Relaxed surfaces of CuLiZnSiS4 (I-4)

Miller indices refer to the conventional cell with roughly a = 5.3 Å, c = 10.3 Å. A slab's termination, or an adsorbate's site, needn't be the most stable one. Unless it was free, the lattice is the bulk crystal's, which may come from another functional.

A (101) slab (3 Cu, 3 Li, 12 S, 3 Si and 3 Zn atoms), relaxed in r2SCAN with the first 8 atoms held:
24
Lattice="5.2943 0 0 -2.6471 5.8869 0 0 0 27.6113" pbc="T T F"
Cu 2.647 3.506 11.799
S 1.231 1.791 12.488
Li 0 5.855 12.981
S -1.26 3.961 13.613
Si 0 2.316 14.163
S 4.063 0.658 14.739
Zn 2.647 4.664 15.345
S 1.26 2.854 15.812
S 0.902 4.182 7.52
Cu 2.535 5.46 7.953
Li 2.54 2.571 8.188
S 1.484 0.582 8.931
Si 0.023 4.696 9.397
S -1.271 3.074 9.951
Zn -0.035 1.218 10.682
S 1.277 5.222 11.041
Cu 2.624 1.105 16.554
S -1.415 5.271 17.185
Li 0.025 3.532 17.821
S 4.098 1.555 18.25
Si 2.675 5.769 18.949
Zn 2.365 2.099 19.6
S 1.452 4.161 19.574
S 1.177 0.478 20.567

A (110) slab (6 Cu, 6 Li, 24 S, 6 Si and 6 Zn atoms), relaxed in r2SCAN:
48
Lattice="7.4872 0 0 0 10.5164 0 0 0 25.3708" pbc="T T F"
S 0.075 4.2 7.007
Li 2.15 7.892 7.117
S 3.851 9.393 7.06
Zn 1.219 2.608 7.823
S 5.756 6.542 8.623
S 5.472 1.291 8.807
Si 3.843 10.388 8.825
Si 7.412 5.283 8.855
S 1.783 6.465 8.908
S 1.945 1.051 9.093
Cu 3.869 5.591 9.312
Cu 7.335 0.263 9.446
S 7.472 4.018 10.619
Zn 5.65 2.55 10.75
Li 5.595 7.754 10.657
S 3.776 9.289 10.698
Zn 1.958 7.863 10.768
Li 1.869 2.605 10.926
S 3.791 3.977 10.893
S 0.008 9.165 11.01
Si 3.762 5.196 12.649
S 1.992 6.408 12.606
S 5.736 1.198 12.678
Cu 7.468 5.216 12.653
S 5.494 6.456 12.693
Cu 3.763 10.474 12.718
Si 7.469 10.454 12.722
S 1.752 1.149 12.765
S 3.736 3.907 14.361
Li 1.875 7.863 14.444
S 7.44 9.235 14.478
Zn 1.785 2.605 14.603
Zn 5.58 7.808 14.621
Li 5.635 2.496 14.714
S 7.455 4.031 14.673
S 3.759 9.277 14.751
Cu 3.896 5.521 15.925
Cu 7.362 0.333 16.059
S 1.799 6.309 16.278
Si 3.819 0.025 16.516
S 1.96 1.207 16.463
Si 7.388 5.13 16.546
S 5.759 6.549 16.564
S 5.474 1.283 16.748
Zn 2.525 7.866 17.548
Li 1.594 2.633 18.253
S 7.38 4.134 18.311
S 3.669 9.458 18.363

A (101) slab (6 Cu, 6 Li, 24 S, 6 Si and 6 Zn atoms), relaxed in r2SCAN with the first 18 atoms held:
48
Lattice="6.4547 0 0 -2.1123 9.6571 0 0 0 28.3265" pbc="T T F"
Cu 4.284 0.976 11.799
Cu 0 5.805 11.799
S 3.299 2.972 12.488
S -0.984 7.8 12.488
Li 1.056 2.428 12.981
Li 3.227 7.256 12.981
S -0.154 4.353 13.613
S 2.017 9.181 13.613
Si 4.284 3.879 14.163
Si 0 8.707 14.163
S 1.105 0.853 14.739
S 3.276 5.682 14.739
Zn 5.34 0.501 15.345
Zn 1.056 5.33 15.345
S 4.258 2.509 15.812
S -0.026 7.338 15.812
Cu 2.112 1.953 16.528
Cu 4.284 6.781 16.528
S 5.517 2.249 7.633
S 1.308 7.036 7.619
Cu 6.03 0.23 8.027
Li -0.779 6.207 8.172
Li 3.328 1.474 8.263
S 1.997 3.325 8.87
S 4.233 8.006 8.976
Si 0.006 2.9 9.42
Si 2.098 7.656 9.377
S -1.015 4.71 10.034
S 1.199 9.537 10.043
Zn 3.186 4.354 10.521
Zn -1.024 9.212 10.574
S -0.034 1.525 11.115
S 2.132 6.342 11.118
S 1.096 3.921 17.235
S 3.308 8.799 17.303
Li 5.342 3.332 17.737
Li 1.058 8.203 17.677
S 1.944 0.475 18.327
S 4.05 5.293 18.272
Si 6.357 0.142 18.932
Si 2.05 4.755 18.935
S 0.957 6.562 19.506
Zn 3.149 1.864 19.616
Zn -1.326 6.66 19.638
S 5.407 1.879 19.658
Cu 2.514 7.673 20.414
S 2.167 3.593 20.65
S 4.438 8.53 20.719

A (112) slab (4 Cu, 4 Li, 16 S, 4 Si and 4 Zn atoms), relaxed in r2SCAN with the first 12 atoms held:
32
Lattice="6.4547 0 0 0 7.4872 0 0 0 26.1584" pbc="T T F"
Cu 0 0 10.845
Li 3.227 1.872 10.845
Si 0 3.744 10.845
Zn 3.227 5.615 10.845
S 6.429 3.723 12.989
S 6.301 0.02 13.169
S 3.276 1.761 13.203
S 3.299 5.726 13.169
Si 4.284 0 13.895
Zn 1.056 1.872 13.895
Cu 4.284 3.744 13.895
Li 1.056 5.615 13.895
S 1.452 5.722 6.868
S 4.301 0.043 6.999
S 1.33 1.736 7.003
Li 5.665 5.688 7.648
Si 2.305 7.43 7.775
Cu 1.721 3.778 7.914
Zn 5.796 1.372 7.989
S 2.171 7.459 9.945
S 5.453 1.983 10.147
S 5.443 5.475 10.08
S 2.016 3.747 10.167
S 4.292 7.435 16.052
S 1.015 1.941 16.213
S 4.069 3.575 16.182
S 1.084 5.445 16.325
Zn 5.296 5.406 16.388
Cu 2.055 7.452 16.386
Si 2.086 3.623 17.157
Li 5.319 1.892 17.3
S 2.159 3.452 19.122

A (211) slab (5 Cu, 5 Li, 20 S, 5 Si and 5 Zn atoms), relaxed in r2SCAN with the first 14 atoms held:
40
Lattice="6.4547 0 0 -0.0589 9.8852 0 0 0 25.4054" pbc="T T F"
S 5.291 2.796 10.695
Si 6.396 8.468 11.112
S 4.378 9.131 11.406
Li 5.34 4.936 11.69
S 3.096 5.566 12.067
Cu 4.284 1.405 12.267
S 2.138 2.251 12.591
Zn 3.168 7.759 12.845
S 0.949 8.441 13.004
Si 2.112 4.227 13.422
S 0.095 4.891 13.716
Li 1.056 0.696 14
S 5.268 1.326 14.377
Cu 6.396 7.05 14.577
S 5.392 4.26 7.521
Li 1.407 5.094 7.504
S 4.199 1.032 7.668
S 2.797 7.033 8.159
Cu 6.022 0.368 8.507
Zn 4.711 6.119 8.635
Si 4.351 2.856 8.724
S 2.315 3.526 9.061
Li 3.279 9.114 9.102
S 1.076 9.8 9.869
Cu 2.223 5.758 9.967
S 6.386 6.527 10.233
Zn 1.067 2.215 10.48
S 4.238 7.913 14.945
Zn 5.381 3.467 15.156
S 3.182 4.279 15.298
Si 4.306 0.015 15.793
S 2.244 0.657 16.125
Cu 1.854 2.841 16.371
Li 3.383 6.355 16.553
S 1.073 6.897 16.657
Zn 0.621 9.101 16.973
S 6.42 3.553 17.307
Si 6.14 5.601 17.58
S 5.219 0.078 17.665
S 4.594 6.25 18.626
